Relaxed surfaces of Bi4O4S3 (Amm2)

Miller indices refer to the conventional cell with roughly a = 8.3 Å, b = 3.9 Å, c = 13.1 Å. A slab's termination, or an adsorbate's site, needn't be the most stable one. Unless it was free, the lattice is the bulk crystal's, which may come from another functional.

A (100) slab (8 Bi, 8 O and 6 S atoms), relaxed in r2SCAN with the first 6 atoms held:
22
Lattice="3.8695 0 0 0 12.9207 0 0 0 22.695" pbc="T T F"
O 1.935 1.078 11.347
S 0 3.84 11.347
Bi 1.935 6.414 11.347
O 0 7.539 11.347
S 1.935 10.301 11.347
Bi 0 12.874 11.347
O 1.935 1.301 7.261
Bi 0 12.79 7.279
S 1.935 11.088 8.129
Bi 1.935 2.279 9.103
O 0 0.924 9.257
S 0 4.517 9.358
O 1.935 7.723 9.547
Bi 0 8.899 9.608
O 0 1.262 13.148
Bi 1.935 2.438 13.087
S 1.935 10.977 13.336
O 1.935 7.385 13.438
Bi 0 8.74 13.592
S 0 4.628 14.566
Bi 1.935 6.329 15.416
O 0 7.761 15.434

A (100) slab with H added as an adsorbate (16 Bi, 1 H, 16 O and 12 S atoms), relaxed in r2SCAN with the first 28 atoms held:
45
Lattice="7.739 0 0 0 12.9207 0 0 0 22.695" pbc="T T F"
O 1.935 1.301 6.011
O 5.804 1.301 6.011
Bi 0 12.79 6.029
Bi 3.87 12.79 6.029
S 1.935 11.088 6.879
S 5.804 11.088 6.879
Bi 1.935 2.279 7.853
Bi 5.804 2.279 7.853
O 0 0.924 8.007
O 3.87 0.924 8.007
S 0 4.517 8.108
S 3.87 4.517 8.108
O 1.935 7.723 8.297
O 5.804 7.723 8.297
Bi 0 8.899 8.358
Bi 3.87 8.899 8.358
O 1.935 1.078 10.097
O 5.804 1.078 10.097
S 0 3.84 10.097
S 3.87 3.84 10.097
Bi 1.935 6.414 10.097
Bi 5.804 6.414 10.097
O 0 7.539 10.097
O 3.87 7.539 10.097
S 1.935 10.301 10.097
S 5.804 10.301 10.097
Bi 0 12.874 10.097
Bi 3.87 12.874 10.097
Bi 1.929 2.42 11.833
Bi 5.81 2.419 11.833
O 0 1.258 11.901
O 3.87 1.257 11.898
Bi 0 8.901 12.14
S 1.93 11.02 12.138
S 5.808 11.02 12.139
O 1.894 7.459 12.226
O 5.844 7.458 12.226
Bi 3.87 8.828 12.271
S 0.001 4.843 13.332
S 3.869 4.731 13.439
Bi 2.014 6.421 14.168
Bi 5.717 6.425 14.17
O 3.871 7.879 14.161
O 0 8.23 14.293
H 0.005 8.951 14.933

A (100) slab with H added as an adsorbate (16 Bi, 1 H, 16 O and 12 S atoms, net moment 1 μB), relaxed in r2SCAN with the first 28 atoms held:
45
Lattice="7.739 0 0 0 12.9207 0 0 0 22.695" pbc="T T F"
O 1.935 1.301 6.011
O 5.804 1.301 6.011
Bi 0 12.79 6.029
Bi 3.87 12.79 6.029
S 1.935 11.088 6.879
S 5.804 11.088 6.879
Bi 1.935 2.279 7.853
Bi 5.804 2.279 7.853
O 0 0.924 8.007
O 3.87 0.924 8.007
S 0 4.517 8.108
S 3.87 4.517 8.108
O 1.935 7.723 8.297
O 5.804 7.723 8.297
Bi 0 8.899 8.358
Bi 3.87 8.899 8.358
O 1.935 1.078 10.097
O 5.804 1.078 10.097
S 0 3.84 10.097
S 3.87 3.84 10.097
Bi 1.935 6.414 10.097
Bi 5.804 6.414 10.097
O 0 7.539 10.097
O 3.87 7.539 10.097
S 1.935 10.301 10.097
S 5.804 10.301 10.097
Bi 0 12.874 10.097
Bi 3.87 12.874 10.097
O 3.876 1.208 11.933
O 7.734 1.209 11.935
Bi 1.944 2.435 11.897
Bi 5.814 2.364 11.889
O 5.787 7.357 12.144
S 5.819 10.987 12.057
O 1.947 7.35 12.216
Bi 0.12 8.826 12.405
Bi 3.782 8.795 12.396
S 0.064 4.513 13.254
S 3.802 4.488 13.277
S 1.93 10.425 13.809
Bi 1.963 6.164 14.106
Bi 5.828 6.387 14.085
O 3.955 7.674 14.168
O 7.639 7.702 14.167
H 1.92 9.64 14.9

A (100) slab with H added as an adsorbate (16 Bi, 1 H, 16 O and 12 S atoms), relaxed in r2SCAN with the first 28 atoms held:
45
Lattice="7.739 0 0 0 12.9207 0 0 0 22.695" pbc="T T F"
O 1.935 1.301 6.011
O 5.804 1.301 6.011
Bi 0 12.79 6.029
Bi 3.87 12.79 6.029
S 1.935 11.088 6.879
S 5.804 11.088 6.879
Bi 1.935 2.279 7.853
Bi 5.804 2.279 7.853
O 0 0.924 8.007
O 3.87 0.924 8.007
S 0 4.517 8.108
S 3.87 4.517 8.108
O 1.935 7.723 8.297
O 5.804 7.723 8.297
Bi 0 8.899 8.358
Bi 3.87 8.899 8.358
O 1.935 1.078 10.097
O 5.804 1.078 10.097
S 0 3.84 10.097
S 3.87 3.84 10.097
Bi 1.935 6.414 10.097
Bi 5.804 6.414 10.097
O 0 7.539 10.097
O 3.87 7.539 10.097
S 1.935 10.301 10.097
S 5.804 10.301 10.097
Bi 0 12.874 10.097
Bi 3.87 12.874 10.097
Bi 1.956 2.414 11.838
Bi 5.8 2.406 11.835
O 3.872 1.243 11.909
O 7.735 1.258 11.9
S 1.952 11.018 12.131
S 5.794 11.007 12.139
O 1.92 7.442 12.237
O 5.809 7.431 12.2
Bi 3.881 8.892 12.188
Bi 7.733 8.848 12.285
S 7.731 4.668 13.443
S 3.84 4.804 13.433
Bi 2.162 6.565 14.209
O 3.914 7.988 14.181
O 7.595 7.993 14.202
Bi 5.799 6.689 14.257
H 7.722 4.115 14.671

A (100) slab (16 Bi, 16 O and 12 S atoms), relaxed in r2SCAN with the first 28 atoms held:
44
Lattice="7.739 0 0 0 12.9207 0 0 0 22.695" pbc="T T F"
O 1.935 1.301 6.011
O 5.804 1.301 6.011
Bi 0 12.79 6.029
Bi 3.87 12.79 6.029
S 1.935 11.088 6.879
S 5.804 11.088 6.879
Bi 1.935 2.279 7.853
Bi 5.804 2.279 7.853
O 0 0.924 8.007
O 3.87 0.924 8.007
S 0 4.517 8.108
S 3.87 4.517 8.108
O 1.935 7.723 8.297
O 5.804 7.723 8.297
Bi 0 8.899 8.358
Bi 3.87 8.899 8.358
O 1.935 1.078 10.097
O 5.804 1.078 10.097
S 0 3.84 10.097
S 3.87 3.84 10.097
Bi 1.935 6.414 10.097
Bi 5.804 6.414 10.097
O 0 7.539 10.097
O 3.87 7.539 10.097
S 1.935 10.301 10.097
S 5.804 10.301 10.097
Bi 0 12.874 10.097
Bi 3.87 12.874 10.097
Bi 1.95 2.435 11.841
Bi 5.819 2.437 11.841
O 0.001 1.262 11.899
O 3.869 1.261 11.899
S 1.935 10.978 12.087
S 5.805 10.979 12.085
O 1.933 7.381 12.187
O 5.801 7.382 12.191
Bi 3.866 8.737 12.345
Bi 7.738 8.736 12.344
S 3.857 4.619 13.314
S 7.725 4.621 13.311
Bi 1.985 6.326 14.169
Bi 5.853 6.318 14.162
O 3.839 7.76 14.186
O 7.721 7.756 14.185

A (100) slab (16 Bi, 16 O and 12 S atoms), relaxed in HSE06+D4 with the first 28 atoms held:
44
Lattice="7.739 0 0 0 12.9207 0 0 0 22.695" pbc="T T F"
O 1.935 1.301 6.011
O 5.804 1.301 6.011
Bi 0 12.79 6.029
Bi 3.87 12.79 6.029
S 1.935 11.088 6.879
S 5.804 11.088 6.879
Bi 1.935 2.279 7.853
Bi 5.804 2.279 7.853
O 0 0.924 8.007
O 3.87 0.924 8.007
S 0 4.517 8.108
S 3.87 4.517 8.108
O 1.935 7.723 8.297
O 5.804 7.723 8.297
Bi 0 8.899 8.358
Bi 3.87 8.899 8.358
O 1.935 1.078 10.097
O 5.804 1.078 10.097
S 0 3.84 10.097
S 3.87 3.84 10.097
Bi 1.935 6.414 10.097
Bi 5.804 6.414 10.097
O 0 7.539 10.097
O 3.87 7.539 10.097
S 1.935 10.301 10.097
S 5.804 10.301 10.097
Bi 0 12.874 10.097
Bi 3.87 12.874 10.097
Bi 1.935 2.445 11.785
Bi 5.804 2.445 11.785
O 0 1.281 11.86
O 3.87 1.281 11.86
O 1.935 7.455 12.114
O 5.804 7.455 12.114
S 1.935 11.028 12.051
S 5.804 11.028 12.051
Bi 0 8.792 12.256
Bi 3.87 8.792 12.256
S 0 4.723 13.17
S 3.87 4.723 13.17
Bi 1.935 6.38 14.05
Bi 5.804 6.38 14.05
O 0 7.803 14.072
O 3.87 7.803 14.072

A (100) slab with H added as an adsorbate (16 Bi, 1 H, 16 O and 12 S atoms, net moment 1 μB), relaxed in HSE06+D4 with the first 28 atoms held:
45
Lattice="7.739 0 0 0 12.9207 0 0 0 22.695" pbc="T T F"
O 1.935 1.301 6.011
O 5.804 1.301 6.011
Bi 0 12.79 6.029
Bi 3.87 12.79 6.029
S 1.935 11.088 6.879
S 5.804 11.088 6.879
Bi 1.935 2.279 7.853
Bi 5.804 2.279 7.853
O 0 0.924 8.007
O 3.87 0.924 8.007
S 0 4.517 8.108
S 3.87 4.517 8.108
O 1.935 7.723 8.297
O 5.804 7.723 8.297
Bi 0 8.899 8.358
Bi 3.87 8.899 8.358
O 1.935 1.078 10.097
O 5.804 1.078 10.097
S 0 3.84 10.097
S 3.87 3.84 10.097
Bi 1.935 6.414 10.097
Bi 5.804 6.414 10.097
O 0 7.539 10.097
O 3.87 7.539 10.097
S 1.935 10.301 10.097
S 5.804 10.301 10.097
Bi 0 12.874 10.097
Bi 3.87 12.874 10.097
Bi 1.929 2.42 11.793
Bi 5.81 2.42 11.793
O 0 1.267 11.866
O 3.87 1.267 11.861
Bi 7.736 8.931 12.062
S 1.927 11.053 12.086
S 5.812 11.051 12.087
O 1.899 7.519 12.155
O 5.841 7.52 12.158
Bi 3.868 8.864 12.189
S 7.737 4.952 13.161
S 3.871 4.814 13.277
Bi 2.021 6.459 14.057
Bi 5.716 6.462 14.062
O 3.869 7.903 14.057
O 0.004 8.252 14.21
H 0.012 8.969 14.849
